Relaxed structures from a DFT study of the reaction O-H* + TaCl5 → O-TaCl4* + HCl (first ligand exchange) on amorphous Ta2O5 with 4.7 OH per nm²

They can include metastable forms and reference structures, such as a clean host or a free molecule. Learned potentials proposed many of the starting structures, and made any amorphous part.

A slab (Cl5H12O66Ta25), relaxed in r2SCAN+rVV10 with the first 49 atoms held:
108
Lattice="11.1278 0 0 -0.443 11.4116 0 0 0 27.5" pbc="T T F"
H 3.724 9.519 6
H 2.882 7.387 6.176
O 2.842 9.295 6.318
O 2.924 6.495 6.567
H 0.595 9.244 6.573
H 1.854 0.684 7.546
O 0.745 9.534 7.479
H 6.773 5.905 7.679
O 9.882 7.999 7.74
O 7.698 6.181 7.752
O 4.599 10.291 7.785
O 2.536 0.328 8.125
O 4.84 5.154 8.054
Ta 2.679 9.712 8.248
Ta 3.183 6.081 8.387
O 7.596 0.341 8.471
O 9.711 10.951 8.577
H 5.228 4.593 8.747
O 1.61 5.16 8.701
O 10.525 2.332 8.774
O 10.202 5.142 8.752
Ta 9.133 6.652 8.841
O 3.209 7.957 8.753
Ta 5.841 0.005 9.033
O 1.934 2.64 8.963
Ta 10.502 9.309 9.037
O 4.866 1.625 9.154
Ta 9.224 1.087 9.33
Ta 0.371 3.85 9.551
O 7.918 2.576 9.663
O 1.227 9.525 9.707
Ta 3.028 1.444 9.814
O 8.508 8.423 9.819
O 3.427 10.754 9.916
O -0.254 7.551 10.129
O 3.652 5.793 10.381
O 8.093 5.995 10.474
O 5.946 4.169 10.618
O 5.814 10.594 10.649
Ta 7.89 4.029 10.814
O 9.86 3.814 10.904
O 9.649 0.663 11.041
O 5.704 8.032 10.97
O 10.435 9.963 11.014
O 1.763 1.004 11.234
O 3.557 2.826 11.165
O 1.224 3.877 11.188
Ta 7.494 7.897 11.373
O 2.809 8.551 11.393
Ta 4.332 4.61 11.549
Ta 0.811 8.472 11.532
Ta 4.381 9.514 11.601
Ta 0.217 0.013 12.229
O 1.281 6.746 12.385
O 7.715 9.387 12.483
O 3.775 11.177 12.524
O -0.053 2.034 12.557
O 8.005 3.534 12.592
Ta 1.955 2.698 12.719
O 1.014 10.008 12.698
O 5.398 5.527 12.843
O 10.3 8.079 12.763
Ta 10.028 3.593 12.997
O 2.947 4.584 12.991
O 10.006 5.433 12.995
O 7.751 6.819 12.987
O 4.824 8.961 13.328
O 3.563 2.249 13.668
O 9.697 11.095 13.69
O 1.606 0.867 13.766
O 0.798 3.914 13.829
Ta 1.684 5.833 13.93
Ta 3.459 0.336 14.092
Ta 9.658 7.014 14.117
Ta 8.179 10.17 14.191
O 6.729 11.349 14.222
Ta 6.532 5.914 14.292
O 3.008 7.057 14.429
O 9.407 3.176 14.77
O 0.171 6.591 14.954
O 8.682 8.481 14.965
O 2.886 9.993 14.963
Ta 4.056 8.513 15.118
O 6.329 4.23 15.184
O 8.352 5.682 15.153
O 5.653 7.179 15.197
O 4.806 0.751 15.435
Ta 8.02 3.754 15.909
O 2.181 4.984 15.958
O 5.536 9.67 15.951
Ta 6.518 0.321 16.079
O 8.012 10.759 16.183
O 7.358 2.016 16.255
H 3.1 5 16.309
H 1.663 5.375 16.684
H 5.896 9.168 16.723
O 3.688 7.983 16.925
H 8.3 10.211 16.92
O 8.589 4.239 17.615
Cl 4.704 5.248 17.742
O 6.244 0.051 17.913
H 8.281 4.831 18.307
Cl 6.313 8.108 18.434
H 5.504 10.775 18.521
Ta 3.976 7.37 18.7
Cl 1.773 6.558 18.797
Cl 3.434 9.472 19.547
Cl 4.542 6.542 20.803

A slab (Cl5H12O66Ta25), relaxed in r2SCAN+rVV10 with the first 49 atoms held:
108
Lattice="11.1278 0 0 -0.443 11.4116 0 0 0 27.5" pbc="T T F"
H 3.724 9.519 6
H 2.882 7.387 6.176
O 2.842 9.295 6.318
O 2.924 6.495 6.567
H 0.595 9.244 6.573
H 1.854 0.684 7.546
O 0.745 9.534 7.479
H 6.773 5.905 7.679
O 9.882 7.999 7.74
O 7.698 6.181 7.752
O 4.599 10.292 7.785
O 2.536 0.328 8.125
O 4.84 5.154 8.054
Ta 2.679 9.712 8.248
Ta 3.183 6.081 8.387
O 7.596 0.341 8.471
O 9.711 10.951 8.577
H 5.228 4.592 8.747
O 1.61 5.16 8.701
O 10.525 2.332 8.774
O 10.202 5.142 8.752
Ta 9.133 6.652 8.841
O 3.209 7.957 8.753
Ta 5.841 0.005 9.033
O 1.934 2.64 8.963
Ta 10.502 9.309 9.037
O 4.866 1.625 9.154
Ta 9.224 1.087 9.33
Ta 0.372 3.85 9.551
O 7.918 2.576 9.663
O 1.227 9.526 9.707
Ta 3.028 1.444 9.814
O 8.508 8.423 9.819
O 3.427 10.754 9.916
O -0.254 7.551 10.128
O 3.652 5.792 10.381
O 8.093 5.994 10.474
O 5.946 4.169 10.618
O 5.814 10.594 10.649
Ta 7.89 4.029 10.814
O 9.86 3.814 10.904
O 9.649 0.663 11.041
O 5.704 8.032 10.97
O 10.435 9.963 11.014
O 1.763 1.004 11.234
O 3.557 2.826 11.165
O 1.224 3.877 11.188
Ta 7.494 7.897 11.373
O 2.809 8.551 11.393
Ta 4.323 4.601 11.547
Ta 0.81 8.461 11.546
Ta 4.367 9.523 11.568
Ta 0.227 0.004 12.231
O 1.349 6.791 12.487
O 7.684 9.394 12.488
O 3.794 11.213 12.503
O -0.062 2.034 12.588
O 7.991 3.527 12.59
Ta 1.924 2.726 12.726
O 1.032 9.999 12.688
O 10.3 8.058 12.751
O 5.405 5.455 12.884
Ta 10.005 3.6 13.01
O 2.921 4.642 12.955
O 9.954 5.431 12.983
O 7.722 6.832 13.013
O 4.788 8.946 13.29
O 1.656 0.878 13.737
O 3.53 2.361 13.749
O 9.744 10.992 13.673
O 0.782 3.951 13.827
Ta 1.741 5.864 14.038
Ta 3.534 0.412 14.077
Ta 9.644 7.019 14.12
O 7.443 0.257 14.16
Ta 8.157 10.183 14.19
Ta 6.526 5.878 14.323
O 2.928 7.227 14.681
O 9.364 3.188 14.785
O 0.154 6.527 14.946
O 8.735 8.499 14.995
O 3.03 10.125 15.022
Ta 4.15 8.593 15.116
O 5.035 0.832 15.242
O 8.361 5.697 15.165
O 5.606 7.117 15.237
H 3.154 4.001 15.316
O 6.352 4.247 15.314
O 6.092 9.659 15.391
O 2.657 4.753 15.685
Ta 6.698 0.426 15.982
Ta 8.08 3.809 16.004
H 6.42 9.153 16.147
O 8.211 10.931 16.155
O 7.419 2.089 16.498
H 8.524 10.417 16.905
O 4.213 8.625 17.045
Cl 0.376 3.524 17.339
Cl 3.507 2.46 17.355
H 4.302 7.803 17.555
O 5.69 11.096 17.622
O 8.526 4.431 17.704
Cl 1.519 6.641 17.746
Ta 2.49 4.534 17.754
H 5.153 10.303 17.783
Cl 4.625 5.519 18.02
H 9.405 4.457 18.106
Cl 2.272 4.179 20.009

A slab (Cl4H11O66Ta25), relaxed in r2SCAN+rVV10 with the first 49 atoms held:
106
Lattice="11.1278 0 0 -0.443 11.4116 0 0 0 27.5" pbc="T T F"
H 3.724 9.519 6
H 2.882 7.387 6.176
O 2.842 9.295 6.318
O 2.924 6.495 6.567
H 0.595 9.244 6.573
H 1.854 0.684 7.546
O 0.745 9.534 7.479
H 6.773 5.905 7.679
O 9.882 7.999 7.74
O 7.698 6.181 7.752
O 4.599 10.291 7.785
O 2.536 0.328 8.125
O 4.84 5.154 8.054
Ta 2.679 9.712 8.248
Ta 3.183 6.081 8.387
O 7.596 0.341 8.471
O 9.711 10.951 8.577
H 5.228 4.593 8.747
O 1.61 5.16 8.701
O 10.525 2.332 8.774
O 10.202 5.142 8.752
Ta 9.133 6.652 8.841
O 3.209 7.957 8.753
Ta 5.841 0.005 9.033
O 1.934 2.64 8.963
Ta 10.502 9.309 9.037
O 4.866 1.625 9.154
Ta 9.224 1.087 9.33
Ta 0.371 3.85 9.551
O 7.918 2.576 9.663
O 1.227 9.525 9.707
Ta 3.028 1.444 9.814
O 8.508 8.423 9.819
O 3.427 10.754 9.916
O -0.254 7.551 10.129
O 3.652 5.793 10.381
O 8.093 5.995 10.474
O 5.946 4.169 10.618
O 5.814 10.594 10.649
Ta 7.89 4.029 10.814
O 9.86 3.814 10.904
O 9.649 0.663 11.041
O 5.704 8.032 10.97
O 10.435 9.963 11.014
O 1.763 1.004 11.234
O 3.557 2.826 11.165
O 1.224 3.877 11.188
Ta 7.494 7.897 11.373
O 2.809 8.551 11.393
Ta 4.317 4.606 11.554
Ta 0.805 8.395 11.577
Ta 4.356 9.541 11.57
Ta -0.199 11.403 12.206
O 1.323 6.784 12.493
O 7.72 9.392 12.478
O 3.767 11.214 12.492
O -0.071 2.028 12.551
O 7.984 3.498 12.582
Ta 1.915 2.748 12.716
O 1.016 9.99 12.696
O 10.264 8.067 12.767
O 2.894 4.642 12.927
O 5.375 5.489 12.903
Ta 10.008 3.571 13
O 9.935 5.42 12.96
O 7.702 6.819 12.998
O 4.84 9.046 13.347
O 3.53 2.338 13.69
O 9.743 11.079 13.711
O 1.609 0.893 13.752
O 0.745 3.935 13.815
Ta 3.456 0.408 14.055
Ta 1.768 5.821 14.135
Ta 9.665 6.95 14.104
Ta 8.252 10.118 14.177
O 6.739 11.316 14.174
Ta 6.497 5.952 14.328
O 2.871 7.326 14.603
O 9.345 3.152 14.761
O 8.694 8.442 14.946
O 0.136 6.508 14.99
O 2.883 10.119 14.963
Ta 4.091 8.654 15.085
O 8.323 5.656 15.154
O 5.65 7.29 15.181
O 6.261 4.295 15.306
O 4.848 0.872 15.362
O 2.577 4.929 15.624
H 3.172 4.183 15.732
Ta 6.521 0.287 15.932
Ta 7.971 3.73 15.92
O 7.956 10.641 16.144
O 7.339 1.983 16.321
O 5.248 9.875 16.259
H 8.022 9.958 16.835
O 3.856 8.171 17.072
H 3.41 7.42 17.484
O 8.54 4.241 17.622
O 5.972 11.336 17.935
H 8.561 5.09 18.073
Cl 7.003 8.317 18.095
Ta 4.925 9.5 18.33
Cl 2.995 10.804 18.285
H 6.737 0.408 18.705
Cl 4.079 7.802 19.753
Cl 5.59 10.36 20.447

A slab (Cl4H11O66Ta25), relaxed in r2SCAN+rVV10 with the first 49 atoms held:
106
Lattice="11.1278 0 0 -0.443 11.4116 0 0 0 27.5" pbc="T T F"
H 3.724 9.519 6
H 2.882 7.387 6.176
O 2.842 9.295 6.318
O 2.924 6.495 6.567
H 0.595 9.244 6.573
H 1.854 0.684 7.546
O 0.745 9.534 7.479
H 6.773 5.905 7.679
O 9.882 7.999 7.74
O 7.698 6.181 7.752
O 4.599 10.291 7.785
O 2.536 0.328 8.125
O 4.84 5.154 8.054
Ta 2.679 9.712 8.248
Ta 3.183 6.081 8.387
O 7.596 0.341 8.471
O 9.711 10.951 8.577
H 5.228 4.593 8.747
O 1.61 5.16 8.701
O 10.525 2.332 8.774
O 10.202 5.142 8.752
Ta 9.133 6.652 8.841
O 3.209 7.957 8.753
Ta 5.841 0.005 9.033
O 1.934 2.64 8.963
Ta 10.502 9.309 9.037
O 4.866 1.625 9.154
Ta 9.224 1.087 9.33
Ta 0.371 3.85 9.551
O 7.918 2.576 9.663
O 1.227 9.525 9.707
Ta 3.028 1.444 9.814
O 8.508 8.423 9.819
O 3.427 10.754 9.916
O -0.254 7.551 10.129
O 3.652 5.793 10.381
O 8.093 5.995 10.474
O 5.946 4.169 10.618
O 5.814 10.594 10.649
Ta 7.89 4.029 10.814
O 9.86 3.814 10.904
O 9.649 0.663 11.041
O 5.704 8.032 10.97
O 10.435 9.963 11.014
O 1.763 1.004 11.234
O 3.557 2.826 11.165
O 1.224 3.877 11.188
Ta 7.494 7.897 11.373
O 2.809 8.551 11.393
Ta 4.335 4.598 11.536
Ta 0.8 8.468 11.557
Ta 4.372 9.521 11.561
Ta 0.21 0.01 12.24
O 7.67 9.399 12.476
O 3.81 11.183 12.51
O -0.055 2.032 12.597
O 7.969 3.578 12.589
O 1.295 6.834 12.58
Ta 1.935 2.705 12.729
O 1.014 9.999 12.699
O 5.407 5.485 12.841
O 10.263 8.064 12.755
O 2.951 4.639 13.01
O 7.735 6.813 13.005
Ta 9.985 3.582 13.05
O 10.018 5.422 13.059
O 4.855 8.939 13.277
O 3.57 2.291 13.658
O 9.704 11.009 13.66
O 1.651 0.861 13.762
O 0.816 3.92 13.867
Ta 1.769 5.798 14.043
Ta 3.525 0.373 14.081
Ta 9.578 7.041 14.114
O 7.357 0.26 14.161
Ta 8.105 10.209 14.181
Ta 6.549 5.806 14.296
O 3.049 7.141 14.578
O 9.279 3.122 14.72
O 3.032 10.031 14.936
O 8.672 8.516 14.963
O 0.062 6.585 15.099
Ta 4.211 8.541 15.065
O 6.383 4.124 15.19
O 8.357 5.661 15.165
O 5.657 7.046 15.231
O 4.941 0.803 15.357
O 6.127 9.627 15.375
Ta 6.665 0.416 16.004
O 1.954 5.341 16.03
Ta 8.034 3.795 16.075
H 6.467 9.111 16.121
O 8.203 10.953 16.134
O 7.415 2.058 16.556
H 8.516 10.425 16.875
O 4.422 8.689 17.01
Cl 10.589 3.948 17.096
Ta 0.66 6.083 17.101
Cl 1.421 8.298 17.213
H 3.669 8.404 17.545
O 5.746 11.026 17.637
O 7.746 4.605 17.735
H 5.258 10.181 17.707
Cl 9.659 7.024 17.786
H 8.29 5.285 18.162
Cl 1.552 5.576 19.143

A slab (Cl4H11O66Ta25), relaxed in r2SCAN+rVV10 with the first 49 atoms held:
106
Lattice="11.1278 0 0 -0.443 11.4116 0 0 0 27.5" pbc="T T F"
H 3.724 9.519 6
H 2.882 7.387 6.176
O 2.842 9.295 6.318
O 2.924 6.495 6.567
H 0.595 9.244 6.573
H 1.854 0.684 7.546
O 0.745 9.534 7.479
H 6.773 5.905 7.679
O 9.882 7.999 7.74
O 7.698 6.181 7.752
O 4.599 10.291 7.785
O 2.536 0.328 8.125
O 4.84 5.154 8.054
Ta 2.679 9.712 8.248
Ta 3.183 6.081 8.387
O 7.596 0.341 8.471
O 9.711 10.951 8.577
H 5.228 4.593 8.747
O 1.61 5.16 8.701
O 10.525 2.332 8.774
O 10.202 5.142 8.752
Ta 9.133 6.652 8.841
O 3.209 7.957 8.753
Ta 5.841 0.005 9.033
O 1.934 2.64 8.963
Ta 10.502 9.309 9.037
O 4.866 1.625 9.154
Ta 9.224 1.087 9.33
Ta 0.371 3.85 9.551
O 7.918 2.576 9.663
O 1.227 9.525 9.707
Ta 3.028 1.444 9.814
O 8.508 8.423 9.819
O 3.427 10.754 9.916
O -0.254 7.551 10.129
O 3.652 5.793 10.381
O 8.093 5.995 10.474
O 5.946 4.169 10.618
O 5.814 10.594 10.649
Ta 7.89 4.029 10.814
O 9.86 3.814 10.904
O 9.649 0.663 11.041
O 5.704 8.032 10.97
O 10.435 9.963 11.014
O 1.763 1.004 11.234
O 3.557 2.826 11.165
O 1.224 3.877 11.188
Ta 7.494 7.897 11.373
O 2.809 8.551 11.393
Ta 0.811 8.421 11.549
Ta 4.332 4.615 11.554
Ta 4.374 9.515 11.614
Ta -0.208 11.41 12.204
O 1.231 6.757 12.407
O -0.055 2.035 12.545
O 7.716 9.422 12.454
O 3.727 11.201 12.505
O 8.004 3.505 12.585
Ta 1.943 2.721 12.714
O 10.22 8.101 12.725
O 1.006 9.996 12.712
O 5.371 5.529 12.89
Ta 10.037 3.592 12.983
O 2.926 4.586 12.956
O 9.956 5.435 12.97
O 7.697 6.834 12.992
O 4.82 9.028 13.353
O 3.541 2.253 13.683
O 9.71 11.093 13.695
O 1.573 0.87 13.767
O 0.785 3.927 13.837
Ta 1.767 5.838 14.025
Ta 3.396 0.335 14.066
Ta 9.669 6.997 14.079
O 3.077 7.166 14.223
Ta 8.223 10.128 14.151
O 6.644 11.267 14.151
Ta 6.476 5.994 14.335
O 9.393 3.182 14.753
O 0.161 6.641 14.913
O 8.652 8.475 14.929
O 2.869 10.05 15.008
O 8.328 5.679 15.135
Ta 4.003 8.533 15.165
O 6.245 4.371 15.316
O 5.679 7.321 15.256
O 4.76 0.773 15.466
O 2.357 5.262 15.813
Ta 6.495 0.315 15.877
Ta 7.989 3.784 15.855
O 7.26 2.034 16.036
O 8.028 10.755 16.128
O 5.35 9.778 16.209
H 1.899 4.592 16.326
H 3.011 6.879 16.815
O 3.359 7.789 16.776
H 5.906 9.248 16.819
O 8.436 4.158 17.631
Cl 10.551 9.593 17.757
O 7.015 0.081 17.896
Cl 9.99 1.341 17.864
Ta 8.521 10.614 17.981
Cl 7.451 8.5 18.121
H 8.89 3.539 18.217
H 6.504 0.242 18.695
Cl 8.255 10.888 20.28

A slab (Cl4H11O66Ta25), relaxed in r2SCAN+rVV10 with the first 49 atoms held:
106
Lattice="11.1278 0 0 -0.443 11.4116 0 0 0 27.5" pbc="T T F"
H 3.724 9.519 6
H 2.882 7.387 6.176
O 2.842 9.295 6.318
O 2.924 6.495 6.567
H 0.595 9.244 6.573
H 1.854 0.684 7.546
O 0.745 9.534 7.479
H 6.773 5.905 7.679
O 9.882 7.999 7.74
O 7.698 6.181 7.752
O 4.599 10.292 7.785
O 2.536 0.328 8.125
O 4.84 5.154 8.054
Ta 2.679 9.712 8.248
Ta 3.183 6.081 8.387
O 7.596 0.341 8.471
O 9.711 10.951 8.577
H 5.228 4.592 8.747
O 1.61 5.16 8.701
O 10.525 2.332 8.774
O 10.202 5.142 8.752
Ta 9.133 6.652 8.841
O 3.209 7.957 8.753
Ta 5.841 0.005 9.033
O 1.934 2.64 8.963
Ta 10.502 9.309 9.037
O 4.866 1.625 9.154
Ta 9.224 1.087 9.33
Ta 0.372 3.85 9.551
O 7.918 2.576 9.663
O 1.227 9.526 9.707
Ta 3.028 1.444 9.814
O 8.508 8.423 9.819
O 3.427 10.754 9.916
O -0.254 7.551 10.128
O 3.652 5.792 10.381
O 8.093 5.994 10.474
O 5.946 4.169 10.618
O 5.814 10.594 10.649
Ta 7.89 4.029 10.814
O 9.86 3.814 10.904
O 9.649 0.663 11.041
O 5.704 8.032 10.97
O 10.435 9.963 11.014
O 1.763 1.004 11.234
O 3.557 2.826 11.165
O 1.224 3.877 11.188
Ta 7.494 7.897 11.373
O 2.809 8.551 11.393
Ta 0.798 8.466 11.547
Ta 4.331 4.616 11.554
Ta 4.371 9.509 11.58
Ta 0.207 0.017 12.231
O -0.048 2.038 12.539
O 1.339 6.791 12.451
O 7.714 9.38 12.483
O 8.007 3.542 12.595
O 3.792 11.123 12.554
Ta 1.956 2.701 12.711
O 1.02 10.019 12.69
O 5.382 5.559 12.837
O 10.303 8.066 12.765
Ta 10.037 3.592 12.999
O 2.939 4.583 12.98
O 10.026 5.43 12.971
O 7.743 6.811 12.979
O 4.791 8.873 13.333
O 3.555 2.216 13.65
O 9.692 11.102 13.694
O 1.578 0.866 13.786
O 0.806 3.895 13.86
Ta 1.724 5.851 13.991
Ta 3.42 0.299 14.101
Ta 9.655 6.984 14.117
Ta 8.179 10.159 14.198
O 6.704 11.295 14.21
Ta 6.531 5.908 14.293
O 2.996 6.995 14.67
O 9.411 3.137 14.753
O 0.158 6.57 14.961
O 8.677 8.455 14.953
O 2.848 9.944 14.953
O 6.284 4.203 15.132
O 8.34 5.638 15.122
Ta 4.164 8.579 15.119
O 5.664 7.141 15.265
O 4.709 0.742 15.472
Ta 7.951 3.646 15.849
O 2.239 4.75 15.878
H 1.934 3.847 16.008
O 5.381 9.722 15.965
Ta 6.422 0.188 16.079
O 7.322 1.926 16.168
O 7.96 10.674 16.192
H 3.018 4.906 16.447
H 8.169 10.035 16.881
O 3.718 7.925 17.101
O 8.423 4.182 17.579
Cl 4.658 4.976 17.851
O 6.258 0.107 17.952
H 8.161 4.996 18.029
Cl 6.8 7.273 18.422
Ta 4.449 7.25 18.56
H 5.586 10.823 18.58
Cl 2.73 6.553 19.918
Cl 4.637 9.183 19.872

A slab (Cl4H11O66Ta25), relaxed in r2SCAN+rVV10 with the first 49 atoms held:
106
Lattice="11.1278 0 0 -0.443 11.4116 0 0 0 27.5" pbc="T T F"
H 3.724 9.519 6
H 2.882 7.387 6.176
O 2.842 9.295 6.318
O 2.924 6.495 6.567
H 0.595 9.244 6.573
H 1.854 0.684 7.546
O 0.745 9.534 7.479
H 6.773 5.905 7.679
O 9.882 7.999 7.74
O 7.698 6.181 7.752
O 4.599 10.291 7.785
O 2.536 0.328 8.125
O 4.84 5.154 8.054
Ta 2.679 9.712 8.248
Ta 3.183 6.081 8.387
O 7.596 0.341 8.471
O 9.711 10.951 8.577
H 5.228 4.593 8.747
O 1.61 5.16 8.701
O 10.525 2.332 8.774
O 10.202 5.142 8.752
Ta 9.133 6.652 8.841
O 3.209 7.957 8.753
Ta 5.841 0.005 9.033
O 1.934 2.64 8.963
Ta 10.502 9.309 9.037
O 4.866 1.625 9.154
Ta 9.224 1.087 9.33
Ta 0.371 3.85 9.551
O 7.918 2.576 9.663
O 1.227 9.525 9.707
Ta 3.028 1.444 9.814
O 8.508 8.423 9.819
O 3.427 10.754 9.916
O -0.254 7.551 10.129
O 3.652 5.793 10.381
O 8.093 5.995 10.474
O 5.946 4.169 10.618
O 5.814 10.594 10.649
Ta 7.89 4.029 10.814
O 9.86 3.814 10.904
O 9.649 0.663 11.041
O 5.704 8.032 10.97
O 10.435 9.963 11.014
O 1.763 1.004 11.234
O 3.557 2.826 11.165
O 1.224 3.877 11.188
Ta 7.494 7.897 11.373
O 2.809 8.551 11.393
Ta 0.799 8.472 11.541
Ta 4.336 4.616 11.556
Ta 4.372 9.512 11.586
Ta 0.206 0.014 12.234
O 1.316 6.782 12.416
O -0.045 2.033 12.533
O 7.722 9.385 12.474
O 3.797 11.132 12.545
O 8.008 3.53 12.588
Ta 1.963 2.692 12.709
O 1.016 10.017 12.692
O 10.292 8.072 12.763
O 5.382 5.539 12.866
Ta 10.047 3.593 12.977
O 2.938 4.579 12.981
O 10.01 5.432 12.965
O 7.718 6.812 12.992
O 4.798 8.881 13.34
O 3.565 2.223 13.638
O 9.691 11.104 13.695
O 1.585 0.87 13.782
O 0.802 3.894 13.85
Ta 1.722 5.851 13.954
Ta 3.428 0.305 14.097
Ta 9.649 6.985 14.109
Ta 8.182 10.15 14.197
O 6.683 11.257 14.22
Ta 6.514 5.911 14.332
O 3.003 6.992 14.604
O 9.406 3.115 14.723
O 0.157 6.571 14.941
O 8.647 8.445 14.948
O 2.856 9.951 14.899
O 8.342 5.629 15.133
Ta 4.158 8.567 15.126
O 6.278 4.222 15.188
O 5.63 7.13 15.33
O 4.727 0.737 15.467
Ta 7.971 3.616 15.837
O 2.142 4.807 15.924
H 1.558 4.046 16.032
O 5.344 9.708 16.026
Ta 6.418 0.162 16.09
O 7.324 1.916 16.179
O 7.969 10.691 16.186
H 2.006 5.369 16.713
H 8.282 10.13 16.902
O 3.265 8.135 16.992
Cl 0.049 9.267 17.117
O 8.526 4.121 17.559
H 8.852 4.982 17.838
O 6.273 0.136 17.978
Ta 2.016 8.589 18.164
Cl 0.984 6.427 18.348
Cl 2.572 10.846 18.366
H 5.356 10.94 18.551
Cl 2.809 8.248 20.301
